Relaxed structures: P4/ncc Sr3SiO5(101) on I-4 BPO4(100)

1 cell of Sr3SiO5(101) on 3 of BPO4(100), with [010] along [001]; the film is strained by +0.9% and −3.7% in the plane and +0.9% along its normal. The learned potential PET-MAD placed the film on the substrate, for up to three pairs of terminations. DFT then relaxed up to 6 Å on each side of the interface, with the rest of the substrate held and the rest of the film rigid, and the same atoms of each slab alone.

The interface (27 B, 178 O, 27 P, 14 Si and 42 Sr atoms), relaxed in r2SCAN+rVV10:
288
Lattice="0 6.6485 0 -12.9252 0 0 0 0 53.76" pbc="T T F"
O -10.154 2.576 6.779
O -5.845 2.576 6.779
O -1.537 2.576 6.779
O -11.999 0.884 7.384
O -7.691 0.884 7.384
O -3.383 0.884 7.384
P -10.765 1.774 7.814
P -6.456 1.774 7.814
P -2.148 1.774 7.814
B -12.838 0.277 8.272
B -8.53 0.277 8.272
B -4.221 0.277 8.272
O -9.812 0.647 8.474
O -5.503 0.647 8.474
O -1.195 0.647 8.474
O -12.335 5.855 9.002
O -8.027 5.855 9.002
O -3.719 5.855 9.002
O -11.369 2.471 9.08
O -7.061 2.471 9.08
O -2.752 2.471 9.08
O -9.739 4.144 9.491
O -5.431 4.144 9.491
O -1.123 4.144 9.491
B -10.776 3.299 10.085
B -6.468 3.299 10.085
B -2.16 3.299 10.085
P -8.637 4.974 10.128
P -4.329 4.974 10.128
P -0.021 4.974 10.128
O -11.812 4.141 10.713
O -7.503 4.141 10.713
O -3.195 4.141 10.713
O -10.15 2.506 11.159
O -5.842 2.506 11.159
O -1.534 2.506 11.159
O -9.239 5.829 11.243
O -4.93 5.829 11.243
O -0.622 5.829 11.243
O -11.888 0.816 11.659
O -7.58 0.816 11.659
O -3.272 0.816 11.659
B -8.617 0 12.286
B -4.309 0 12.286
B -0.001 0 12.286
P -10.771 1.666 12.277
P -6.462 1.666 12.277
P -2.154 1.666 12.277
O -9.658 0.819 12.903
O -5.35 0.819 12.903
O -1.041 0.819 12.903
O -12.306 5.829 13.326
O -7.997 5.829 13.326
O -3.689 5.829 13.326
O -11.39 2.505 13.397
O -7.082 2.505 13.397
O -2.773 2.505 13.397
O -9.729 4.143 13.819
O -5.421 4.143 13.819
O -1.113 4.143 13.819
B -10.771 3.324 14.438
B -6.463 3.324 14.438
B -2.154 3.324 14.438
P -8.617 4.986 14.438
P -4.308 4.986 14.438
P 0 4.986 14.438
O -11.812 4.143 15.058
O -7.504 4.143 15.058
O -3.196 4.143 15.058
O -10.152 2.505 15.48
O -5.843 2.505 15.48
O -1.535 2.505 15.48
O -9.236 5.829 15.551
O -4.928 5.829 15.551
O -0.619 5.829 15.551
O -11.884 0.819 15.973
O -7.575 0.819 15.973
O -3.267 0.819 15.973
B -8.617 0 16.593
B -4.308 0 16.593
B 0 0 16.593
P -10.771 1.662 16.593
P -6.463 1.662 16.593
P -2.154 1.662 16.593
O -9.658 0.819 17.212
O -5.35 0.819 17.212
O -1.041 0.819 17.212
O -12.306 5.829 17.634
O -7.997 5.829 17.634
O -3.689 5.829 17.634
O -11.39 2.505 17.705
O -7.082 2.505 17.705
O -2.773 2.505 17.705
O -9.729 4.143 18.127
O -5.421 4.143 18.127
O -1.113 4.143 18.127
B -10.771 3.324 18.747
B -6.463 3.324 18.747
B -2.154 3.324 18.747
P -8.617 4.986 18.747
P -4.308 4.986 18.747
P 0 4.986 18.747
O -11.812 4.143 19.366
O -7.504 4.143 19.366
O -3.196 4.143 19.366
O -10.152 2.505 19.788
O -5.843 2.505 19.788
O -1.535 2.505 19.788
O -9.236 5.829 19.86
O -4.928 5.829 19.86
O -0.619 5.829 19.86
O -11.884 0.819 20.282
O -7.575 0.819 20.282
O -3.267 0.819 20.282
B -12.915 0.001 20.87
B -4.317 0 20.911
P -2.15 1.645 20.897
P -10.766 1.67 20.904
P -6.468 1.675 20.917
B -8.614 6.644 20.931
O -9.666 0.819 21.53
O -5.349 0.822 21.529
O -1.021 0.808 21.524
O -12.284 5.779 21.86
O -2.796 2.434 22.039
O -7.077 2.537 22.025
O -11.37 2.559 21.991
O -3.685 5.842 21.956
O -8.011 5.877 22.02
O -1.065 3.979 22.293
O -5.384 4.134 22.514
O -9.692 4.185 22.547
P -12.915 4.868 22.895
B -2.142 3.267 23.021
B -10.734 3.338 23.078
B -6.458 3.32 23.113
P -4.256 4.987 23.098
P -8.596 5.06 23.198
O -3.096 4.14 23.639
O -11.818 4.161 23.651
O -7.461 4.175 23.745
O -0.757 5.708 23.969
O -5.883 2.443 24.121
O -10.243 2.467 24.103
O -1.516 2.515 24.115
O -11.948 0.622 24.287
O -4.758 5.78 24.281
O -9.17 5.864 24.348
B -0.245 0.163 24.586
O -3.433 1.097 24.723
O -7.861 1.149 24.888
P -11.102 1.723 25.147
P -6.514 1.731 25.334
P -2.18 1.761 25.282
B -4.315 0.044 25.369
B -8.753 0.136 25.546
O -1.076 0.639 25.583
O -5.556 0.621 25.826
O -10.113 0.847 25.925
O -12.084 2.527 25.891
O -3.625 6.135 26.46
O -2.316 2.484 26.594
O -6.58 2.597 26.561
O -8.296 6.195 26.674
O -10.511 4.078 27.625
Sr -7.84 4.104 27.77
Sr -0.201 3.905 27.877
Si -4.042 5.897 28.051
Sr -1.105 0.533 28.152
O -5.399 5.022 28.211
Sr -4.179 2.913 28.43
Sr -10.361 6.365 28.42
Sr -6.956 0.739 28.465
O -11.835 1.866 28.482
O -9.099 1.975 28.561
Si -10.486 2.822 28.636
O -2.683 5.161 28.594
O -4.351 0.588 28.913
O -12.631 5.779 29.328
O -6.393 2.684 29.82
O -8.27 5.389 29.796
O -1.814 1.603 30.093
O -10.617 3.368 30.152
Sr -5.76 4.823 30.798
Sr -12.187 1.566 30.944
O -3.589 3.485 30.884
O -9.973 0.367 31.08
Si -2.202 2.689 31.244
Sr -2.183 5.864 31.184
Si -8.652 6.063 31.234
Sr -8.585 2.663 31.251
O -0.927 3.671 31.414
O -7.28 0.221 31.625
Sr -5.154 1.485 31.596
Sr -11.68 4.816 31.601
O -9.058 5.021 32.424
O -4.297 6.015 32.451
O -0.149 0.097 32.722
O -2.532 1.952 32.659
O -11.274 2.683 32.84
O -6.423 3.72 32.971
Sr -10.329 0.579 33.767
O -8.274 1.955 33.791
Sr -3.879 3.903 33.775
O -1.661 4.977 34.07
Sr -6.836 5.997 34.13
O -5.61 1.64 34.249
Si -6.862 2.684 34.157
Sr -0.431 2.7 34.189
Si -0.406 6.016 34.158
Sr -3.382 0.578 34.533
Sr -9.857 3.901 34.544
O -11.924 5.266 34.514
O -0.849 0.404 35.34
O -8.924 6.016 35.475
O -7.134 3.428 35.585
O -4.726 5.272 35.659
O -2.934 2.684 35.771
O -11.006 1.649 35.906
Sr -8.474 1.474 36.712
O -12.861 3.43 36.735
Sr -1.999 4.799 36.701
O -6.248 0.408 37
Si -11.451 2.685 37.089
Sr -5.022 2.7 37.115
Sr -11.423 6.003 37.059
Si -4.995 6.013 37.089
O -10.198 3.728 37.175
O -3.584 0.095 37.454
Sr -1.53 1.472 37.477
Sr -7.977 4.795 37.469
O -5.433 4.976 38.274
O -0.585 6.017 38.406
O -11.703 1.952 38.523
O -9.319 0.097 38.587
O -7.519 2.683 38.704
O -2.668 3.72 38.835
Sr -6.574 0.579 39.632
Sr -0.124 3.903 39.639
O -4.519 1.955 39.655
O -10.832 4.977 39.934
Si -3.108 2.684 40.021
Si -9.576 6.016 40.022
Sr -3.081 5.997 39.994
O -1.856 1.64 40.113
Sr -9.601 2.7 40.054
Sr -12.553 0.578 40.397
Sr -6.102 3.901 40.408
O -8.169 5.266 40.379
O -10.02 0.404 41.204
O -5.169 6.016 41.34
O -3.379 3.428 41.449
O -0.971 5.272 41.523
O -12.104 2.684 41.635
O -7.252 1.649 41.77
Sr -4.743 1.483 42.514
Sr -11.186 4.771 42.548
O -9.089 3.503 42.607
O -2.548 0.381 42.815
Si -1.263 6.049 42.93
Si -7.746 2.641 42.974
Sr -1.227 2.672 42.979
Sr -7.678 6.039 43.124
O -12.796 0.197 43.218
O -6.481 3.647 43.25
Sr -4.234 4.768 43.316
Sr -10.691 1.501 43.361
O -5.458 0.022 44.252
O -8.178 1.768 44.28
O -1.617 5.124 44.251
O -3.561 2.683 44.498
O -11.967 3.428 44.454
O -10.105 5.988 44.557
Sr -3.052 0.639 45.378
Sr -9.39 3.874 45.587
Sr -12.318 6.102 45.58
O -0.883 1.817 45.684
Si -5.694 6.19 45.825
Si -12.433 2.733 45.886
Sr -6.083 2.969 45.946
O -7.194 5.558 45.871
O -4.505 5.042 46.02
O -11.191 1.72 46.214
Sr -2.387 3.838 46.186
Sr -8.857 0.692 46.55
O -5.274 0.819 46.712
O -12.82 4.005 46.828
O -8.098 2.727 47.034

The strained slab of P4/ncc Sr3SiO5(101) alone (70 O, 14 Si and 42 Sr atoms), relaxed in r2SCAN+rVV10:
126
Lattice="0 6.6485 0 -12.9252 0 0 0 0 33.6" pbc="T T F"
O -8.311 6.027 6.879
O -3.586 0.677 7.085
O -11.132 4.124 7.164
Sr -7.559 3.986 7.36
Sr -1.099 0.502 7.686
O -5.233 5.07 7.703
O -11.906 1.708 7.869
Sr -10.335 6.285 7.926
O -9.214 2.212 8.008
Si -3.964 6.051 8.024
Si -10.71 2.851 8.057
O -2.599 5.109 8.177
Sr -6.998 0.519 8.296
Sr -4.076 2.788 8.3
Sr -0.426 3.941 8.501
O -6.273 2.647 9.31
O -12.857 5.984 9.38
O -4.376 0.066 9.484
O -1.856 1.788 9.628
O -10.937 3.335 9.629
O -8.228 5.022 9.641
Sr -5.714 4.811 10.527
O -9.924 0.31 10.563
Sr -12.173 1.424 10.557
O -3.59 3.525 10.677
Sr -8.716 2.694 10.754
Si -8.655 5.977 10.89
Sr -2.258 5.974 10.93
Si -2.205 2.708 10.951
O -0.92 3.685 11.076
O -7.312 0.213 11.186
Sr -5.206 1.434 11.347
Sr -11.652 4.783 11.367
O -9.132 5.078 12.168
O -2.499 1.914 12.348
O -4.364 5.989 12.334
O -0.115 0.059 12.412
O -11.24 2.644 12.529
O -6.389 3.682 12.66
Sr -10.295 0.541 13.457
O -8.24 1.917 13.48
Sr -3.845 3.865 13.464
Si -6.829 2.646 13.846
O -1.627 4.939 13.759
Sr -6.802 5.959 13.819
Si -0.372 5.978 13.847
O -5.577 1.602 13.938
Sr -0.397 2.662 13.879
Sr -3.348 0.539 14.222
Sr -9.823 3.862 14.233
O -11.89 5.227 14.204
O -0.816 0.366 15.029
O -8.89 5.978 15.165
O -7.1 3.39 15.274
O -4.692 5.234 15.348
O -2.9 2.646 15.46
O -10.973 1.611 15.595
Sr -8.441 1.436 16.401
O -12.827 3.392 16.424
Sr -1.965 4.761 16.39
O -6.215 0.37 16.689
Sr -11.389 5.964 16.748
Si -11.417 2.647 16.778
Sr -4.989 2.662 16.804
Si -4.962 5.975 16.778
O -10.164 3.689 16.864
O -3.55 0.057 17.143
Sr -1.496 1.434 17.166
Sr -7.943 4.757 17.159
O -5.4 4.938 17.963
O -0.551 5.979 18.095
O -11.669 1.914 18.213
O -9.285 0.059 18.276
O -7.485 2.644 18.393
O -2.634 3.682 18.525
Sr -6.54 0.541 19.321
O -4.485 1.917 19.345
Sr -0.09 3.865 19.328
O -10.798 4.939 19.623
Si -3.074 2.646 19.71
Sr -9.568 2.662 19.743
Si -9.542 5.978 19.712
Sr -3.047 5.959 19.683
O -1.822 1.602 19.802
Sr -12.519 0.539 20.086
Sr -6.068 3.862 20.097
O -8.135 5.227 20.068
O -9.986 0.366 20.894
O -5.135 5.978 21.029
O -3.345 3.39 21.138
O -0.937 5.234 21.212
O -12.07 2.646 21.324
O -7.218 1.611 21.459
Sr -4.709 1.445 22.203
Sr -11.152 4.733 22.237
O -9.055 3.465 22.297
O -2.514 0.342 22.504
Si -1.229 6.011 22.619
Si -7.713 2.603 22.663
Sr -1.194 2.634 22.668
Sr -7.644 6.001 22.813
O -12.762 0.159 22.907
O -6.447 3.609 22.939
Sr -4.2 4.73 23.005
Sr -10.657 1.463 23.05
O -1.583 5.086 23.94
O -5.425 6.633 23.941
O -8.144 1.73 23.97
O -11.933 3.39 24.144
O -3.527 2.645 24.187
O -10.071 5.95 24.247
Sr -3.018 0.601 25.068
Sr -9.356 3.836 25.276
Sr -12.284 6.064 25.269
O -0.849 1.779 25.373
Si -5.66 6.152 25.514
Si -12.399 2.695 25.575
Sr -6.05 2.93 25.635
O -7.16 5.519 25.56
O -4.471 5.004 25.709
O -11.157 1.682 25.904
Sr -2.353 3.8 25.876
Sr -8.823 0.654 26.239
O -5.24 0.781 26.401
O -12.786 3.967 26.517
O -8.064 2.689 26.723

The interface (27 B, 178 O, 27 P, 14 Si and 42 Sr atoms), relaxed in r2SCAN+rVV10:
288
Lattice="0 6.6485 0 -12.9252 0 0 0 0 53.76" pbc="T T F"
O -10.154 2.576 6.754
O -5.845 2.576 6.754
O -1.537 2.576 6.754
O -11.999 0.884 7.359
O -7.691 0.884 7.359
O -3.383 0.884 7.359
P -10.765 1.774 7.789
P -6.456 1.774 7.789
P -2.148 1.774 7.789
B -12.838 0.277 8.247
B -8.53 0.277 8.247
B -4.221 0.277 8.247
O -9.812 0.647 8.449
O -5.503 0.647 8.449
O -1.195 0.647 8.449
O -12.335 5.855 8.977
O -8.027 5.855 8.977
O -3.719 5.855 8.977
O -11.369 2.471 9.056
O -7.061 2.471 9.056
O -2.752 2.471 9.056
O -9.739 4.144 9.466
O -5.431 4.144 9.466
O -1.123 4.144 9.466
B -10.776 3.299 10.06
B -6.468 3.299 10.06
B -2.16 3.299 10.06
P -8.637 4.974 10.103
P -4.329 4.974 10.103
P -0.021 4.974 10.103
O -11.812 4.141 10.688
O -7.503 4.141 10.688
O -3.195 4.141 10.688
O -10.15 2.506 11.135
O -5.842 2.506 11.135
O -1.534 2.506 11.135
O -9.239 5.829 11.218
O -4.93 5.829 11.218
O -0.622 5.829 11.218
O -11.888 0.816 11.634
O -7.58 0.816 11.634
O -3.272 0.816 11.634
B -8.617 0 12.261
B -4.309 0 12.261
B -0.001 0 12.261
P -10.771 1.666 12.252
P -6.462 1.666 12.252
P -2.154 1.666 12.252
O -9.658 0.819 12.879
O -5.35 0.819 12.879
O -1.041 0.819 12.879
O -12.306 5.829 13.301
O -7.997 5.829 13.301
O -3.689 5.829 13.301
O -11.39 2.505 13.372
O -7.082 2.505 13.372
O -2.773 2.505 13.372
O -9.729 4.143 13.794
O -5.421 4.143 13.794
O -1.113 4.143 13.794
B -10.771 3.324 14.414
B -6.463 3.324 14.414
B -2.154 3.324 14.414
P -8.617 4.986 14.414
P -4.308 4.986 14.414
P 0 4.986 14.414
O -11.812 4.143 15.033
O -7.504 4.143 15.033
O -3.196 4.143 15.033
O -10.152 2.505 15.455
O -5.843 2.505 15.455
O -1.535 2.505 15.455
O -9.236 5.829 15.526
O -4.928 5.829 15.526
O -0.619 5.829 15.526
O -11.884 0.819 15.948
O -7.575 0.819 15.948
O -3.267 0.819 15.948
B -8.617 0 16.568
B -4.308 0 16.568
B 0 0 16.568
P -10.771 1.662 16.568
P -6.463 1.662 16.568
P -2.154 1.662 16.568
O -9.658 0.819 17.187
O -5.35 0.819 17.187
O -1.041 0.819 17.187
O -12.306 5.829 17.609
O -7.997 5.829 17.609
O -3.689 5.829 17.609
O -11.39 2.505 17.68
O -7.082 2.505 17.68
O -2.773 2.505 17.68
O -9.729 4.143 18.103
O -5.421 4.143 18.103
O -1.113 4.143 18.103
B -10.771 3.324 18.722
B -6.463 3.324 18.722
B -2.154 3.324 18.722
P -8.617 4.986 18.722
P -4.308 4.986 18.722
P 0 4.986 18.722
O -11.812 4.143 19.341
O -7.504 4.143 19.341
O -3.196 4.143 19.341
O -10.152 2.505 19.763
O -5.843 2.505 19.763
O -1.535 2.505 19.763
O -9.236 5.829 19.835
O -4.928 5.829 19.835
O -0.619 5.829 19.835
O -11.884 0.819 20.257
O -7.575 0.819 20.257
O -3.267 0.819 20.257
B -8.632 0.018 20.865
B -4.301 0.006 20.874
P -10.786 1.673 20.873
P -6.464 1.668 20.878
P -2.152 1.665 20.88
B -0.004 6.637 20.907
O -9.661 0.833 21.501
O -5.351 0.82 21.508
O -1.046 0.817 21.495
O -11.429 2.558 21.931
O -7.997 5.864 21.919
O -3.661 5.859 21.944
O -7.079 2.545 21.978
O -2.784 2.505 21.987
O -12.351 5.864 21.995
O -9.717 4.143 22.429
O -1.095 4.124 22.436
O -5.408 4.208 22.417
B -10.805 3.305 23.02
B -2.095 3.266 23.045
B -6.457 3.385 23.003
P -8.617 5.001 23.011
P -4.228 4.963 23.042
P -0.014 4.985 23.127
O -11.773 4.143 23.653
O -3.164 4.084 23.662
O -7.494 4.193 23.66
O -10.224 2.379 23.958
O -1.476 2.401 24.018
O -5.853 2.571 24.037
O -4.817 5.776 24.239
O -9.22 5.881 24.15
O -0.635 5.645 24.348
O -11.86 0.558 24.599
O -7.59 0.874 24.573
O -3.182 0.78 24.668
B -8.844 0.381 24.823
B -4.375 0.237 24.951
P -10.986 1.693 25.141
P -6.503 1.835 25.212
P -2.061 1.736 25.29
B -12.841 6.449 25.476
O -5.403 0.831 25.663
O -9.692 0.921 25.742
O -1.012 0.815 25.908
O -11.677 2.602 26.042
O -2.538 2.731 26.277
O -6.927 2.591 26.397
O -12.387 5.824 26.596
O -3.784 0.336 27.488
O -9.642 3.77 27.593
Sr -0.163 3.638 27.733
Sr -6.49 0.24 28.114
O -2.255 4.884 28.337
O -8.753 1.344 28.4
Sr -10.217 5.941 28.438
Si -9.943 2.495 28.539
Sr -3.596 2.587 28.526
O -4.991 4.825 28.492
Si -3.622 5.759 28.515
Sr -0.671 0.327 28.591
O -11.409 1.752 28.619
Sr -7.247 3.62 28.738
O -1.437 2.326 29.575
O -5.79 1.72 29.8
O -7.631 5.676 29.829
O -9.649 3.096 30.041
O -12.239 4.774 29.963
O -3.444 6.389 30.024
Sr -1.887 4.507 30.902
Sr -8.413 1.182 30.968
O -10.515 6.538 30.992
O -4.111 3.346 31.125
Sr -11.825 2.365 31.206
Si -5.432 2.393 31.256
Sr -5.419 5.635 31.345
Si -11.897 5.717 31.274
O -0.265 0.052 31.359
O -6.779 3.228 31.626
Sr -2.433 1.153 31.69
Sr -8.92 4.505 31.756
O -5.047 1.329 32.429
O -11.617 4.951 32.714
O -9.74 2.363 32.752
O -1.076 3.095 32.777
O -2.876 5.681 32.894
O -7.727 0.07 33.026
Sr -10.271 0.254 33.829
Sr -3.821 3.578 33.822
O -5.876 4.953 33.846
O -12.488 1.328 34.124
Sr -7.314 2.348 34.185
Si -0.819 2.366 34.213
Si -7.287 5.683 34.211
Sr -0.793 5.699 34.244
O -8.539 4.639 34.303
Sr -4.293 0.251 34.598
O -2.226 1.616 34.569
Sr -10.768 3.576 34.587
O -0.375 3.403 35.395
O -5.226 2.367 35.53
O -7.016 6.427 35.639
O -9.424 1.623 35.714
O -11.216 5.683 35.826
O -3.143 4.648 35.96
Sr -12.151 1.149 36.756
Sr -5.675 4.473 36.767
O -1.289 6.429 36.789
Si -9.154 2.364 37.144
Sr -2.727 2.353 37.113
O -7.901 3.407 37.054
Si -2.699 5.684 37.144
O -3.951 0.078 37.23
Sr -9.127 5.699 37.17
Sr -6.172 1.146 37.524
O -10.566 3.094 37.508
Sr -12.62 4.471 37.532
O -8.716 1.327 38.328
O -0.639 2.368 38.461
O -4.831 3.095 38.641
O -2.447 4.951 38.578
O -6.631 5.681 38.758
O -11.482 0.07 38.89
Sr -1.1 0.254 39.693
Sr -7.576 3.578 39.686
O -9.63 4.953 39.71
O -3.318 1.328 39.989
Sr -11.068 2.348 40.049
Si -4.573 2.366 40.077
Si -11.042 5.683 40.075
Sr -4.548 5.699 40.108
O -12.294 4.639 40.168
O -5.98 1.616 40.433
Sr -8.048 0.251 40.462
Sr -1.597 3.576 40.452
O -4.13 3.403 41.259
O -8.981 2.367 41.394
O -10.771 6.427 41.504
O -0.254 1.623 41.578
O -2.045 5.683 41.69
O -6.898 4.648 41.825
Sr -2.922 1.154 42.583
Sr -9.463 4.452 42.623
O -5.074 6.484 42.62
Sr -6.49 2.325 42.94
Si -12.883 2.323 43.036
O -11.622 3.364 42.993
Si -6.436 5.683 43.001
O -7.732 0.02 43.175
Sr -0.067 5.646 43.184
Sr -9.979 1.153 43.397
O -1.33 3.126 43.431
Sr -3.433 4.455 43.384
O -12.457 1.235 44.169
O -4.378 2.361 44.367
O -8.492 3.01 44.356
O -2.36 6.404 44.417
O -6.092 5.006 44.462
O -10.378 5.67 44.736
Sr -4.684 0.33 45.447
Sr -11.184 3.573 45.653
Sr -8.24 5.902 45.685
O -6.842 1.476 45.874
Si -8.193 2.44 45.882
Sr -1.653 2.611 46.047
O -0.563 5.265 45.972
Si -2.077 5.864 45.959
O -3.221 4.661 46.12
O -9.502 1.515 46.187
Sr -5.367 3.52 46.219
Sr -11.758 0.343 46.521
O -7.877 3.746 46.797
O -2.544 0.474 46.866
O -12.549 2.375 46.991

The strained slab of P4/ncc Sr3SiO5(101) alone (70 O, 14 Si and 42 Sr atoms), relaxed in r2SCAN+rVV10:
126
Lattice="0 6.6485 0 -12.9252 0 0 0 0 33.6" pbc="T T F"
O -12.266 5.725 6.956
O -4.03 0.452 7.147
O -9.384 3.829 7.118
Sr -0.117 3.689 7.438
Sr -6.531 0.234 7.707
O -2.39 4.881 7.762
O -8.677 1.382 7.858
Sr -10.247 5.979 7.923
O -11.341 1.947 8.007
Si -9.836 2.568 8.025
O -5.054 4.83 8.076
Si -3.704 5.801 8.067
Sr -3.647 2.613 8.244
Sr -0.705 0.27 8.289
Sr -7.224 3.688 8.503
O -1.512 2.374 9.216
O -5.809 1.725 9.452
O -9.57 3.1 9.573
O -7.536 5.724 9.564
O -3.412 6.367 9.594
O -12.346 4.608 9.775
Sr -1.91 4.508 10.544
O -10.566 6.509 10.546
Sr -8.45 1.164 10.575
Sr -11.819 2.364 10.8
O -4.153 3.368 10.757
Si -5.463 2.4 10.912
Si -11.934 5.69 10.918
O -0.276 0.071 10.972
Sr -5.413 5.675 11.001
Sr -2.438 1.159 11.325
O -6.817 3.221 11.284
Sr -8.965 4.508 11.383
O -5.044 1.348 12.08
O -9.785 2.375 12.354
O -1.095 3.117 12.43
O -11.636 4.972 12.367
O -2.895 5.703 12.547
O -7.746 0.091 12.679
Sr -10.29 0.275 13.482
Sr -3.84 3.599 13.475
O -5.895 4.975 13.499
O -12.507 1.349 13.778
Sr -7.333 2.369 13.838
Si -0.838 2.387 13.866
Si -7.306 5.704 13.864
Sr -0.813 5.72 13.897
O -8.558 4.66 13.957
O -2.245 1.637 14.222
Sr -10.787 3.598 14.241
Sr -4.312 0.272 14.252
O -0.394 3.425 15.048
O -5.245 2.388 15.183
O -7.035 6.448 15.292
O -9.443 1.644 15.367
O -11.235 5.704 15.479
O -3.162 4.67 15.614
Sr -12.17 1.171 16.409
Sr -5.694 4.494 16.42
O -1.308 6.45 16.443
O -7.92 3.428 16.708
Si -9.173 2.385 16.797
Sr -2.746 2.374 16.767
Sr -9.146 5.72 16.823
Si -2.718 5.705 16.797
O -3.971 0.099 16.883
Sr -6.192 1.167 17.177
O -10.585 3.115 17.162
Sr -12.639 4.492 17.185
O -8.735 1.348 17.982
O -0.658 2.389 18.114
O -2.466 4.972 18.231
O -4.85 3.117 18.294
O -6.65 5.703 18.412
O -11.501 0.091 18.543
Sr -1.119 0.275 19.346
Sr -7.595 3.599 19.339
O -9.649 4.975 19.363
O -3.337 1.349 19.642
Sr -11.088 2.369 19.702
Si -4.593 2.387 19.73
Si -11.061 5.704 19.729
O -12.313 4.66 19.821
Sr -4.567 5.72 19.761
Sr -8.067 0.272 20.116
O -6 1.637 20.086
Sr -1.616 3.598 20.105
O -4.149 3.425 20.912
O -9 2.388 21.047
O -0.273 1.644 21.231
O -10.79 6.448 21.157
O -2.064 5.704 21.343
O -6.917 4.67 21.478
Sr -2.941 1.175 22.236
Sr -9.482 4.474 22.276
O -5.093 6.505 22.273
Sr -6.509 2.346 22.593
O -11.641 3.385 22.647
Si -12.902 2.344 22.689
Si -6.455 5.704 22.655
O -7.751 0.041 22.828
Sr -0.086 5.667 22.837
Sr -3.452 4.476 23.037
Sr -9.998 1.174 23.05
O -1.349 3.147 23.084
O -12.476 1.257 23.822
O -4.397 2.383 24.021
O -8.511 3.032 24.009
O -6.111 5.027 24.115
O -2.379 6.425 24.07
O -10.397 5.692 24.39
Sr -4.703 0.351 25.1
Sr -11.203 3.595 25.306
Sr -8.259 5.923 25.338
O -6.861 1.498 25.527
Si -8.212 2.461 25.535
O -0.582 5.287 25.625
Si -2.096 5.885 25.612
Sr -1.672 2.632 25.7
O -9.521 1.536 25.84
O -3.24 4.682 25.774
Sr -5.386 3.542 25.872
Sr -11.777 0.364 26.175
O -2.564 0.495 26.519
O -7.896 3.767 26.451
O -12.568 2.396 26.644
